Relaxed point defects in Cu2ZnSnSe2S2 (C2)

Each is one defect in a periodic cell, named by the atoms that it adds and removes. Nearby atoms may have rearranged, and its site needn't be the most stable one. Unless it was free, the lattice is the bulk crystal's, which may come from another functional.

One S vacancy (Cu12S11Se12Sn6Zn6, charge -2), loosely relaxed in r2SCAN:
47
Lattice="3.793 -8.3046 4.9364 3.793 8.3046 4.9364 -4.8482 0 9.9851" pbc="T T T"
Cu 1.241 -2.736 3.549
Cu 1.593 3.168 4.082
Se -0.587 -1.327 4.262
Zn 3.848 5.572 5.007
Zn 3.535 -5.925 5.185
Se 1.737 -4.222 5.452
Se 1.8 1.292 5.458
Cu -0.105 -0.056 6.246
S 4.481 -1.349 6.756
S -1.755 1.425 6.803
S 4.536 4.202 6.767
Sn 2.815 -7.872 7.184
Sn 2.556 -2.738 7.357
Sn 2.533 2.873 7.406
S 0.638 -1.335 7.987
S 0.489 4.169 8.067
Cu 5.124 -0.084 8.536
Cu -1.031 -2.781 8.59
Cu -1.237 2.739 8.589
Se 3.254 -4.21 9.345
Se 3.347 1.386 9.322
Se -2.851 -1.364 9.446
Zn 1.455 -0.076 9.815
Zn 1.316 5.547 9.807
Zn 1.233 -5.612 9.88
Se -0.448 1.339 10.437
Se -0.567 -4.149 10.531
Se 5.685 -1.422 10.453
Cu 3.848 -2.777 11.261
Cu -1.788 -0.334 11.286
Cu 3.714 2.757 11.314
S 2.265 -1.199 11.581
S 2.058 4.289 11.722
Sn 0.201 2.845 12.422
Sn 0.5 -2.836 12.725
S 4.431 1.413 12.99
S -1.769 -1.447 13.146
S -1.664 4.318 13.108
Cu 2.729 -0.027 13.446
Se 0.893 1.334 14.371
Se 0.694 -4.756 14.868
Zn -1.068 -0.077 14.855
Se 3.096 -1.458 15.366
Cu 1.271 -2.854 16.23
Cu 1.404 2.782 16.291
Sn 3.897 0.046 17.324
S 1.944 1.369 18.004

One Se vacancy (Cu12S12Se11Sn6Zn6, charge -2), loosely relaxed in r2SCAN:
47
Lattice="3.793 -8.3046 4.9364 3.793 8.3046 4.9364 -4.8482 0 9.9851" pbc="T T T"
S 0.818 1.566 1.811
Cu 1.792 2.567 3.484
Cu 1.306 -2.714 3.585
Se -0.537 -1.346 4.325
Zn 3.782 5.399 4.941
Zn 3.767 -5.534 4.969
Zn 3.683 -0.072 4.967
Se 1.909 -4.095 5.488
Se 1.748 1.402 5.505
Cu -0.011 -0.129 6.326
S 4.413 -1.357 6.714
S 4.565 4.193 6.787
S -1.701 1.379 6.87
Sn 2.619 2.84 7.442
Sn 2.802 -3.077 7.839
S 0.771 -1.4 8.034
S 0.655 4.163 8.161
Cu -1.032 -2.679 8.529
Cu 5.134 -0.072 8.489
Cu -1.081 2.744 8.579
Se 3.391 1.362 9.405
Se -2.91 -1.432 9.5
Zn 1.451 -0.111 9.795
Zn 1.434 5.55 9.936
Se 5.372 -1.994 9.965
Zn 1.005 -5.854 10.126
Se -0.488 1.288 10.416
Se -0.577 -4.105 10.485
Cu -2.387 0.094 11.344
Cu 3.883 2.886 11.276
Cu 3.905 -2.561 11.672
S 2.093 -1.306 11.766
S 2.125 4.262 11.765
Sn 6.189 0.088 11.991
Sn 0.248 2.801 12.355
Sn 0.117 -8.287 12.486
Sn 0.131 -2.635 12.481
S -1.839 -1.281 13.05
S -1.652 4.208 12.975
S 4.279 1.602 13.097
Cu 2.729 0.007 13.522
Se 0.923 -4.18 14.354
Se 0.828 1.324 14.383
Se 3.205 -1.421 15.421
Cu 1.315 -2.74 16.266
Cu 1.428 2.746 16.279
S 1.997 1.407 18.038

One Sn vacancy (Cu12S12Se12Sn5Zn6, charge -4), relaxed in r2SCAN:
47
Lattice="3.793 -8.3046 4.9364 3.793 8.3046 4.9364 -4.8482 0 9.9851" pbc="T T T"
S 0.702 1.373 1.888
Cu 1.356 2.754 3.503
Cu 1.214 -2.712 3.611
Se -0.559 -1.299 4.278
Zn 3.71 -0.065 4.928
Zn 3.665 5.589 4.996
Zn 3.803 -5.736 5.101
Se 1.852 -4.208 5.453
Se 1.773 1.343 5.482
Cu -0.079 -0.125 6.268
S 4.489 -1.334 6.78
S -1.705 1.422 6.833
S 4.536 4.203 6.772
Sn 2.583 -2.768 7.428
Sn 2.585 2.84 7.427
S 0.679 -1.338 8.082
S 0.634 4.198 8.09
Cu -1.049 -2.793 8.555
Cu 5.233 -0.121 8.601
Cu -1.068 2.751 8.579
Se 3.312 -4.214 9.406
Se -2.873 -1.438 9.431
Se 3.395 1.347 9.374
Zn 1.356 -5.737 9.759
Zn 1.456 -0.062 9.929
Zn 1.502 5.587 9.868
Se -0.548 -4.213 10.477
Se -0.526 1.301 10.474
Se 5.719 -1.307 10.583
Cu 3.945 -2.727 11.249
Cu -2.464 0.014 11.357
Cu 3.816 2.755 11.353
S 2.075 4.215 11.732
S 2.138 -1.359 11.777
Sn 0.157 -8.254 12.422
Sn 0.159 -2.688 12.424
Sn 0.158 2.845 12.423
S 4.458 1.373 12.97
S -1.819 -1.358 13.063
S -1.755 4.216 13.113
Cu 2.781 0.008 13.486
Se 0.866 -4.212 14.369
Se 0.845 1.3 14.372
Se 3.19 -1.441 15.415
Cu 1.36 -2.797 16.289
Cu 1.38 2.745 16.268
S 2.02 1.419 18.015

One Sn vacancy (Cu12S12Se12Sn5Zn6, charge -3, atomic moments summing to 0.9 μB), relaxed in r2SCAN:
47
Lattice="3.793 -8.3046 4.9364 3.793 8.3046 4.9364 -4.8482 0 9.9851" pbc="T T T"
S 0.702 1.371 1.885
Cu 1.357 2.759 3.477
Cu 1.214 -2.714 3.618
Se -0.557 -1.286 4.262
Zn 3.726 -0.075 4.931
Zn 3.649 5.582 5.014
Zn 3.799 -5.731 5.091
Se 1.846 -4.214 5.456
Se 1.791 1.343 5.473
Cu -0.061 -0.12 6.252
S 4.497 -1.341 6.784
S -1.698 1.415 6.83
S 4.532 4.198 6.779
Sn 2.58 -2.758 7.429
Sn 2.584 2.825 7.427
S 0.669 -1.34 8.08
S 0.639 4.193 8.081
Cu -1.072 -2.776 8.57
Cu 5.222 -0.118 8.609
Cu -1.068 2.756 8.571
Se 3.318 -4.22 9.401
Se -2.894 -1.431 9.445
Se 3.378 1.344 9.381
Zn 1.364 -5.732 9.768
Zn 1.44 -0.069 9.931
Zn 1.523 5.572 9.855
Se -0.547 -4.222 10.467
Se -0.537 1.313 10.474
Se 5.715 -1.291 10.597
Cu 3.946 -2.727 11.238
Cu -2.447 0.028 11.369
Cu 3.812 2.757 11.377
S 2.078 4.221 11.743
S 2.135 -1.37 11.777
Sn 0.159 -8.252 12.421
Sn 0.158 -2.711 12.425
Sn 0.156 2.848 12.424
S 4.449 1.37 12.976
S -1.819 -1.365 13.063
S -1.756 4.227 13.111
Cu 2.761 0.016 13.478
Se 0.864 -4.221 14.375
Se 0.859 1.307 14.372
Se 3.214 -1.443 15.404
Cu 1.38 -2.786 16.276
Cu 1.381 2.75 16.272
S 2.016 1.411 18.014

One interstitial S atom (Cu12S13Se12Sn6Zn6, charge -2), loosely relaxed in r2SCAN:
49
Lattice="3.793 -8.3046 4.9364 3.793 8.3046 4.9364 -4.8482 0 9.9851" pbc="T T T"
S 0.127 1.068 1.569
Cu 1.316 -2.614 3.515
Cu 1.754 3.167 3.874
Se -0.589 -1.37 4.395
Zn 3.573 -5.715 4.887
Zn 3.753 -0.008 4.887
Zn 3.956 5.84 5.212
Se 1.746 -4.153 5.362
Se 1.827 1.409 5.522
Cu 0.002 -0.014 6.326
S 4.491 -1.35 6.695
S -1.718 1.437 6.794
S 4.532 4.227 6.824
Sn 2.63 -2.81 7.329
Sn -3.613 0.029 7.494
Sn 2.612 2.82 7.505
S 0.743 -1.416 7.983
S 0.653 4.201 8.082
Cu 5.301 -0.125 8.433
Cu -1.094 -2.705 8.516
Cu -1.038 2.716 8.554
Se 3.313 -4.346 9.266
Se 3.569 1.295 9.352
Se -2.694 -1.216 9.554
Zn 1.722 -0.299 9.809
Zn 1.283 -5.604 9.928
Zn 1.351 5.47 9.956
Se 0.03 1.269 10.16
Se 5.465 -1.563 10.391
Se -0.569 -4.121 10.467
Cu 3.68 -2.973 11.215
Cu 3.698 2.826 11.229
Cu -1.714 0.08 11.321
S 2.102 -1.472 11.802
S 2 4.228 11.791
S -2.38 2.094 12.05
Sn -0.093 2.874 12.32
Sn 5.884 0.002 12.371
Sn 0.214 -2.894 12.626
S -1.709 -1.344 13.042
S 4.148 1.547 13.059
S -1.536 4.756 13.331
Cu 2.539 -0.019 13.463
Se 0.781 1.417 14.297
Se 0.919 -4.472 14.662
Se 3.203 -1.389 15.353
Cu 1.366 2.833 16.15
Cu 1.422 -2.73 16.316
S 2.012 1.422 17.828

One interstitial S atom (Cu12S13Se12Sn6Zn6, charge -1, atomic moments summing to 0.8 μB), loosely relaxed in r2SCAN:
49
Lattice="3.793 -8.3046 4.9364 3.793 8.3046 4.9364 -4.8482 0 9.9851" pbc="T T T"
S 0.169 1.237 1.698
Cu 1.33 -2.642 3.527
Cu 1.749 3.181 3.867
Se -0.567 -1.38 4.392
Zn 3.616 -5.688 4.877
Zn 3.909 5.779 5.218
Se 1.749 -4.168 5.364
Se 1.816 1.39 5.523
Cu -0.014 -0.018 6.324
S 4.474 -1.337 6.704
S -1.721 1.439 6.788
S 4.535 4.208 6.827
Sn 2.612 -2.8 7.319
Sn 2.604 2.819 7.496
S 0.708 -1.429 7.982
S 0.661 4.205 8.078
Cu 5.227 -0.08 8.444
Cu -1.094 -2.74 8.536
Cu -1.04 2.741 8.527
Se 3.305 -4.308 9.274
Se 3.474 1.293 9.369
Se -2.752 -1.268 9.524
Zn 1.641 -0.333 9.82
Zn 1.304 -5.627 9.893
Zn 1.358 5.477 9.948
Se -0.046 1.281 10.156
Se 5.491 -1.508 10.391
Se -0.57 -4.158 10.466
Cu 3.737 -2.951 11.208
Cu 3.726 2.812 11.236
Cu -1.778 0.06 11.262
S 2.113 -1.483 11.802
S 2.024 4.221 11.783
S -2.237 2.05 12.133
Sn 0.17 -8.254 12.421
Sn 5.949 0.014 12.37
Sn -0.004 2.876 12.377
Sn 0.2 -2.859 12.551
S -1.706 -1.362 13.048
S 4.166 1.508 13.045
S -1.557 4.743 13.283
Cu 2.571 -0.051 13.477
Se 0.831 1.385 14.333
Se 0.897 -4.361 14.529
Zn -1.087 -0.001 14.874
Se 3.21 -1.401 15.377
Cu 1.376 2.803 16.188
Cu 1.385 -2.722 16.286
S 1.997 1.408 17.874

One interstitial Se atom (Cu12S12Se13Sn6Zn6, charge -2), loosely relaxed in r2SCAN:
49
Lattice="3.793 -8.3046 4.9364 3.793 8.3046 4.9364 -4.8482 0 9.9851" pbc="T T T"
S 0.656 1.433 1.932
Cu 1.429 -2.752 3.577
Cu 1.357 2.784 3.623
Se -0.505 -1.546 4.426
Zn 3.436 -5.837 5.034
Zn 3.901 5.584 5.106
Se 1.766 -4.186 5.498
Se 1.95 1.316 5.451
Cu 0.21 -0.169 6.232
S -1.372 1.363 6.616
S 4.454 -1.33 6.675
S 4.671 4.214 6.8
Sn 2.604 -2.737 7.422
Sn 2.773 2.781 7.373
Sn 2.546 -8.237 7.555
S 0.862 4.138 8.007
S 0.681 -1.399 8.067
Cu -0.721 2.567 8.446
Cu 5.022 -0.173 8.515
Cu -1.062 -2.815 8.583
Se 3.352 -4.154 9.394
Se -2.853 -1.394 9.405
Se 3.303 1.296 9.397
Zn 1.385 -5.54 9.985
Zn 1.436 -0.22 9.965
Zn 1.215 5.506 9.966
Se -1.524 4.455 10.128
Se -0.493 1.129 10.439
Se -0.488 -4.114 10.521
Se 5.698 -1.386 10.495
Cu 3.894 -2.796 11.326
Cu -2.506 0.016 11.297
Cu 3.725 2.74 11.298
S 2.066 4.233 11.741
S 2.245 -1.328 11.77
Sn -0.032 2.983 12.189
Sn 0.269 -7.846 12.636
Sn 0.281 -2.73 12.783
S -1.854 -1.242 13.033
S 4.444 1.493 13.06
S -1.805 4.297 13.381
Cu 2.711 0.05 13.494
Se 0.629 -5.459 13.816
Se 0.873 1.48 14.201
Zn -0.975 0.007 14.739
Se 3.299 -1.107 15.589
Cu 1.478 2.756 16.187
Cu 1.569 -2.374 16.8
S 1.689 1.378 17.984

One interstitial Se atom (Cu12S12Se13Sn6Zn6, charge -1, atomic moments summing to 0.8 μB), loosely relaxed in r2SCAN:
49
Lattice="3.793 -8.3046 4.9364 3.793 8.3046 4.9364 -4.8482 0 9.9851" pbc="T T T"
S 0.71 1.366 1.937
Sn -1.206 0.008 2.595
Cu 1.49 -2.829 3.557
Cu 1.378 2.761 3.605
Se -0.382 -1.538 4.432
Zn 3.412 -5.896 5.083
Se 2.016 1.326 5.448
Se 1.778 -4.195 5.539
Cu 0.242 -0.11 6.232
S -1.331 1.406 6.655
S 4.467 -1.352 6.813
S 4.644 4.209 6.751
Sn 2.726 2.835 7.4
Sn 2.578 -2.737 7.477
S 0.662 -1.347 8.075
S 0.824 4.219 8.061
Cu -0.791 2.672 8.461
Cu -1.055 -2.759 8.599
Cu 4.879 -0.134 8.629
Se 3.378 -4.182 9.409
Se -2.853 -1.367 9.439
Se 3.204 1.373 9.449
Zn 1.284 -0.053 9.927
Zn 1.442 -5.605 9.965
Zn 1.368 5.53 9.978
Se -0.522 -4.191 10.436
Se 5.679 -1.438 10.481
Se -0.634 1.362 10.51
Cu 3.836 -2.759 11.318
Cu 3.739 2.765 11.34
Cu -2.414 -0.082 11.413
S 2.146 -1.276 11.694
S 2.069 4.232 11.804
Sn 0.337 -2.796 12.502
Sn 0.161 2.841 12.451
Sn 0.231 -7.844 12.576
S 4.492 1.45 13.034
S -1.642 -1.411 13.108
S -1.738 4.209 13.216
Cu 2.816 -0.023 13.453
Se 0.441 -5.338 13.714
Se 0.994 1.332 14.35
Se 1.861 -3.366 14.566
Zn -0.928 -0.087 14.893
Zn -0.954 5.554 14.98
Se 3.363 -1.195 15.537
Cu 1.483 2.714 16.275
Cu 1.566 -2.45 16.719
S 1.6 1.323 18.06

One interstitial Se atom (Cu12S12Se13Sn6Zn6, charge -3, atomic moments summing to 0.8 μB), loosely relaxed in r2SCAN:
49
Lattice="3.793 -8.3046 4.9364 3.793 8.3046 4.9364 -4.8482 0 9.9851" pbc="T T T"
S 0.649 1.441 1.922
Cu 1.429 -2.758 3.581
Cu 1.347 2.767 3.638
Se -0.508 -1.547 4.423
Zn 3.438 -5.858 4.978
Se 1.99 1.3 5.447
Se 1.778 -4.201 5.493
Cu 0.251 -0.182 6.231
S -1.314 1.377 6.571
S 4.453 -1.322 6.687
S 4.672 4.236 6.784
Sn 2.607 -2.734 7.411
Sn 2.786 2.789 7.37
Sn 2.543 -8.222 7.564
S 0.872 4.133 8.011
S 0.685 -1.403 8.069
Cu 4.946 -0.172 8.538
Cu -0.683 2.507 8.452
Cu -1.066 -2.798 8.616
Se 3.351 -4.147 9.389
Se -2.875 -1.343 9.352
Se 3.236 1.31 9.419
Zn 1.389 -5.528 10.003
Zn 1.403 -0.239 9.984
Zn 1.22 5.503 9.983
Se -1.425 4.449 10.165
Se 5.698 -1.369 10.503
Se -0.51 1.114 10.453
Se -0.483 -4.106 10.556
Cu 3.916 -2.799 11.325
Cu -2.524 0.005 11.294
Cu 3.733 2.742 11.308
S 2.256 -1.34 11.767
S 2.092 4.247 11.764
Sn -0.052 3.034 12.152
Sn 0.229 -7.77 12.552
Sn 0.319 -2.754 12.849
S -1.849 -1.253 13.029
S 4.436 1.498 13.073
S -1.828 4.301 13.419
Cu 2.704 0.028 13.511
Se 0.643 -5.524 13.79
Se 0.88 1.5 14.172
Zn -0.937 -0.004 14.721
Zn -0.933 5.624 15.076
Se 3.287 -1.113 15.607
Cu 1.465 2.75 16.169
Cu 1.535 -2.411 16.793
S 1.589 1.37 17.982

One interstitial Zn atom (Cu12S12Se12Sn6Zn7, charge +1, atomic moments summing to 0.8 μB), loosely relaxed in r2SCAN:
49
Lattice="3.793 -8.3046 4.9364 3.793 8.3046 4.9364 -4.8482 0 9.9851" pbc="T T T"
S 0.748 1.401 1.886
Sn -1.182 0.004 2.502
Cu 1.469 -2.808 3.638
Cu 1.387 2.76 3.594
Se -0.39 -1.438 4.47
Zn 3.776 -5.804 4.927
Zn 3.748 5.432 4.946
Zn 3.779 -2.811 5.044
Se 1.889 -4.303 5.534
Se 1.843 1.338 5.499
Cu -0.022 0.031 6.36
S 4.548 -1.284 6.705
S 4.518 4.21 6.804
S -1.756 1.414 6.868
Sn 2.596 2.831 7.444
Sn 2.419 -2.645 7.762
S 0.67 4.18 8.142
S 0.396 -1.181 8.2
Cu -1.109 -2.798 8.591
Cu 5.205 -0.046 8.564
Cu -0.91 2.62 8.571
Se 3.338 1.293 9.349
Se 3.353 -4.348 9.543
Se -2.955 -1.486 9.476
Zn 1.367 -5.66 9.948
Zn 1.337 0.011 9.945
Zn 1.436 5.483 9.936
Se -0.612 -4.265 10.42
Se 5.612 -1.481 10.439
Se -0.617 1.338 10.558
Cu 3.787 -2.833 11.33
Cu -2.461 -0.047 11.324
Cu 3.663 2.62 11.304
S 2.178 -1.283 11.748
S 2.126 4.202 11.768
Sn 0.299 -2.732 12.204
Sn 0.155 2.889 12.42
Sn 0.157 8.286 12.433
S 4.492 1.407 13.011
S -1.807 4.212 13.049
S -1.632 -1.372 13.075
Cu 2.775 0.012 13.505
Se 0.88 -4.246 14.271
Se 0.969 1.401 14.343
Zn -0.993 0.13 14.924
Se 3.245 -1.457 15.374
Cu 1.366 -2.789 16.206
Cu 1.343 2.758 16.3
S 2.016 1.372 17.966

One interstitial Sn atom (Cu12S12Se12Sn7Zn6, charge +4), loosely relaxed in r2SCAN:
49
Lattice="3.793 -8.3046 4.9364 3.793 8.3046 4.9364 -4.8482 0 9.9851" pbc="T T T"
S 0.712 1.437 1.818
Cu 1.402 -2.7 3.546
Cu 1.341 2.749 3.546
Se -0.409 -1.359 4.418
Zn 3.783 -5.573 4.944
Zn 3.776 -0.132 4.947
Se 1.793 -4.178 5.419
Se 1.794 1.255 5.361
Cu -0.039 0.022 6.343
S 4.638 4.312 6.722
S 4.44 -1.358 6.806
S -1.687 1.47 6.85
Sn 2.777 2.832 7.039
Sn 2.546 -8.172 7.435
Sn 2.537 -2.78 7.423
S 0.792 4.266 7.93
S 0.624 -1.35 8.019
Cu 5.342 -0.195 8.483
Cu -1.039 2.842 8.542
Cu -0.999 -2.749 8.691
Se 3.359 1.243 9.187
Se 3.301 -4.246 9.372
Se -2.876 -1.421 9.376
Zn 1.355 -5.61 9.92
Zn 1.348 -0.362 9.939
Sn 1.337 2.771 9.914
Zn 1.396 5.849 10.031
Se -0.589 -4.25 10.489
Se 5.605 -1.436 10.487
Se -0.658 1.237 10.666
Cu 3.704 -2.743 11.167
Cu 3.744 2.8 11.231
Cu -2.634 -0.197 11.396
S 2.097 -1.342 11.851
S 1.947 4.249 11.925
Sn 0.156 -8.158 12.435
Sn 0.182 -2.781 12.433
Sn -0.065 2.814 12.805
S 4.396 1.478 12.985
S -1.711 -1.355 13.06
S -1.914 4.302 13.132
Cu 2.762 0.029 13.527
Se 0.93 -4.186 14.43
Se 0.919 1.253 14.504
Zn -1.057 5.589 14.917
Se 3.141 -1.362 15.447
Cu 1.317 -2.716 16.304
Cu 1.369 2.738 16.322
S 1.988 1.441 18.057

One interstitial Sn atom (Cu12S12Se12Sn7Zn6, charge +2), loosely relaxed in r2SCAN:
49
Lattice="3.793 -8.3046 4.9364 3.793 8.3046 4.9364 -4.8482 0 9.9851" pbc="T T T"
S 0.552 1.032 1.452
Cu 1.368 -2.792 3.623
Se -0.48 -1.461 4.459
Cu 1.857 3.474 4.537
Zn 3.767 -0.021 4.915
Zn 3.876 5.604 5.132
Se 1.805 -4.235 5.501
Se 1.808 1.362 5.535
Cu -0.095 0.015 6.305
S 4.452 -1.361 6.742
S -1.781 1.401 6.847
S 4.513 4.18 6.854
Sn 4.631 -4.848 7.101
Sn 2.429 -2.602 7.434
Sn 2.582 2.81 7.543
S 0.547 -1.246 8.073
S 0.621 4.155 8.14
Cu -1.05 -2.795 8.508
Cu 5.091 -0.105 8.489
Cu -1.061 2.698 8.546
Se -2.83 -1.452 9.408
Se 3.325 1.261 9.413
Se 3.146 -4.14 9.488
Zn 1.249 -5.686 9.974
Zn 1.316 -0.03 9.955
Zn 1.362 5.449 9.956
Se -0.638 -4.192 10.42
Se 5.553 -1.52 10.398
Se -0.636 1.363 10.495
Cu -2.322 -0.109 11.332
Cu 3.8 2.695 11.264
Cu 3.768 -2.808 11.4
S 2.054 -1.346 11.749
S 2.143 4.17 11.742
Sn 0.101 -2.687 12.356
Sn 6.216 -0.066 12.392
Sn 0.241 2.809 12.409
S 4.389 1.408 13.027
S -1.806 -1.352 13.113
S -1.518 4.426 13.106
Cu 2.683 -0.037 13.466
Se 0.842 -4.278 14.237
Se 0.881 1.317 14.351
Zn -1.213 -5.708 14.555
Se 3.193 -1.467 15.34
Cu 1.334 -2.765 16.14
Cu 1.32 2.796 16.181
Sn 3.904 -0.027 17.334
S 1.88 1.305 17.793

One interstitial Sn atom (Cu12S12Se12Sn7Zn6, charge +1, atomic moments summing to 0.7 μB), loosely relaxed in r2SCAN:
49
Lattice="3.793 -8.3046 4.9364 3.793 8.3046 4.9364 -4.8482 0 9.9851" pbc="T T T"
S 0.586 1.123 1.506
Cu 1.405 -2.818 3.622
Se -0.432 -1.458 4.458
Cu 1.786 3.428 4.491
Zn 3.813 5.558 5.133
Se 1.853 -4.345 5.414
Se 1.852 1.323 5.523
Cu -0.082 0.06 6.29
S 4.518 -1.331 6.693
S -1.809 1.402 6.843
S 4.506 4.162 6.847
Sn 4.453 -4.664 7.068
Sn 2.292 -2.477 7.457
Sn 2.596 2.773 7.53
S 0.338 -1.088 8.176
S 0.662 4.134 8.157
Cu -1.101 -2.782 8.534
Cu 5.084 -0.118 8.476
Cu -1.045 2.688 8.531
Se -2.908 -1.466 9.446
Se 3.312 1.233 9.42
Se 3.179 -4.208 9.577
Zn 1.427 5.433 9.949
Zn 1.262 -5.687 9.966
Zn 1.288 -0.012 9.995
Se -0.636 -4.199 10.418
Se 5.543 -1.497 10.416
Se -0.644 1.395 10.516
Cu -2.338 -0.09 11.32
Cu 3.824 2.692 11.259
Cu 3.79 -2.812 11.436
S 2.064 -1.35 11.761
S 2.173 4.169 11.758
Sn 0.115 -2.704 12.349
Sn 6.27 -0.046 12.385
Sn 0.236 2.837 12.423
S 4.412 1.399 13.02
S -1.791 -1.358 13.083
S -1.559 4.395 13.111
Cu 2.715 -0.04 13.477
Se 0.868 -4.285 14.228
Se 0.904 1.319 14.331
Zn -1.173 -5.76 14.511
Zn -1.032 -0.054 14.885
Se 3.244 -1.503 15.323
Cu 1.359 -2.765 16.132
Cu 1.325 2.779 16.183
Sn 3.914 -0.064 17.323
S 1.903 1.261 17.767

Se in place of one Cu atom (Cu11S12Se13Sn6Zn6, charge +1), loosely relaxed in r2SCAN:
48
Lattice="3.793 -8.3046 4.9364 3.793 8.3046 4.9364 -4.8482 0 9.9851" pbc="T T T"
S 0.476 1.665 1.88
Cu 1.337 -2.767 3.557
Cu 1.316 2.833 3.659
Se -0.47 -1.41 4.416
Zn 3.878 -0.022 5.123
Se 1.804 -4.195 5.444
Se 1.853 1.323 5.483
Cu 0.015 -0.016 6.338
S 4.512 4.211 6.747
S -1.733 1.384 6.775
S 4.553 -1.392 6.871
Sn 2.583 -2.75 7.42
Sn 2.603 2.817 7.415
S 0.633 -1.386 8.032
S 0.647 4.145 8.095
Cu -1.13 -2.765 8.511
Cu -1.092 2.746 8.457
Cu 5.155 -0.022 8.57
Se -2.932 -1.425 9.336
Se 3.257 -4.184 9.433
Se 3.313 1.328 9.375
Zn 1.442 -0.182 9.836
Zn 1.327 -5.631 9.889
Zn 1.378 5.476 9.907
Se -0.622 -4.213 10.407
Se 5.617 -1.479 10.427
Se -0.482 1.38 10.417
Cu 3.787 -2.81 11.333
Cu 3.791 2.756 11.258
S 2.105 4.191 11.733
S 2.097 -1.334 11.756
Se -2.078 0.328 12.008
Sn 6.315 0.048 12.34
Sn 0.285 -2.852 12.355
Sn 0.182 2.879 12.484
S 4.4 1.42 12.98
S -1.809 4.177 13.061
S -1.592 -1.564 13.374
Cu 2.721 -0.013 13.474
Se 0.914 -4.264 14.385
Se 0.931 1.328 14.372
Zn -1.124 -5.59 14.783
Zn -1.034 5.491 14.86
Se 3.188 -1.472 15.327
Cu 1.388 -2.803 16.268
Cu 1.354 2.766 16.263
Sn 3.919 -0.002 17.29
S 1.989 1.388 17.948

Se in place of one Zn atom (Cu12S12Se13Sn6Zn5, charge +2), loosely relaxed in r2SCAN:
48
Lattice="3.793 -8.3046 4.9364 3.793 8.3046 4.9364 -4.8482 0 9.9851" pbc="T T T"
S 0.896 1.271 2.238
Cu 1.348 -2.728 3.551
Cu 1.454 2.855 3.739
Se -0.482 -1.485 4.503
Se 3.414 -6.178 5.322
Se 1.73 -4.181 5.462
Se 1.885 1.315 5.531
Cu 0.004 0.014 6.361
S 4.517 4.23 6.746
S 4.53 -1.392 6.759
S -1.691 1.439 6.816
Sn 2.598 -2.728 7.443
Sn 2.57 -8.293 7.452
Sn 2.625 2.828 7.456
S 0.654 -1.343 8.057
S 0.664 4.201 8.062
Cu 5.088 -0.048 8.471
Cu -1.045 2.814 8.519
Cu -1.082 -2.71 8.57
Se 3.332 -4.188 9.403
Se -2.904 -1.374 9.43
Se 3.338 1.347 9.403
Zn 1.372 -5.595 9.917
Zn 1.387 -0.057 9.893
Zn 1.348 5.441 9.939
Se -0.555 -4.155 10.444
Se 5.646 -1.425 10.381
Se -0.574 1.344 10.413
Cu 3.859 -2.737 11.301
Cu 3.723 2.816 11.32
Cu -2.331 -0.028 11.358
S 2.148 -1.293 11.725
S 2.03 4.211 11.813
Sn 0.143 -8.234 12.379
Sn 0.259 -2.711 12.414
Sn 0.123 2.796 12.409
S 4.449 1.446 13.007
S -1.757 4.248 13.037
S -1.717 -1.38 13.074
Cu 2.744 0.037 13.463
Se 0.976 -4.175 14.311
Se 0.899 1.334 14.357
Zn -1.022 -0.108 14.913
Zn -1.043 5.487 14.889
Se 3.213 -1.42 15.356
Cu 1.396 -2.77 16.16
Cu 1.392 2.834 16.192
S 1.892 1.347 17.795

Cu in place of one S atom (Cu13S11Se12Sn6Zn6, charge +1), loosely relaxed in r2SCAN:
48
Lattice="3.793 -8.3046 4.9364 3.793 8.3046 4.9364 -4.8482 0 9.9851" pbc="T T T"
Cu 1.281 -2.787 3.526
Cu 1.457 3.001 3.919
Se -0.48 -1.409 4.372
Zn 3.751 5.47 4.987
Se 1.817 1.284 5.496
Se 1.811 -4.181 5.558
Cu -0.069 -0.057 6.312
S 4.542 -1.303 6.779
S -1.722 1.426 6.819
S 4.509 4.133 6.774
Cu 3.239 -5.521 7.187
Sn 2.828 -8.039 7.321
Sn 2.552 -2.538 7.432
Sn 2.578 2.781 7.461
S 0.573 -1.294 8.101
S 0.647 4.157 8.095
Cu -1.085 2.758 8.523
Cu -1.107 -2.763 8.578
Cu 5.143 -0.047 8.571
Se 3.21 -4.202 9.326
Se 3.334 1.32 9.422
Se -2.934 -1.431 9.466
Zn 1.229 -5.709 9.896
Zn 1.394 5.49 9.903
Zn 1.362 -0.056 9.955
Se -0.631 -4.227 10.455
Se 5.664 -1.41 10.477
Se -0.574 1.382 10.467
Cu -1.91 -0.334 11.259
Cu 3.886 -2.758 11.359
Cu 3.794 2.692 11.372
S 2.098 -1.424 11.739
S 2.106 4.207 11.769
Sn 0.162 -8.268 12.414
Sn 0.172 -2.79 12.417
Sn 0.186 2.837 12.446
S 4.412 1.289 13.032
S -1.77 -1.444 13.142
S -1.755 4.23 13.061
Cu 2.699 -0.125 13.465
Se 0.907 1.289 14.333
Se 0.898 -4.251 14.417
Zn -1.125 -5.524 14.7
Zn -1.044 -0.048 14.902
Se 3.207 -1.462 15.414
Cu 1.348 2.703 16.235
Cu 1.358 -2.759 16.27
S 1.981 1.378 17.974
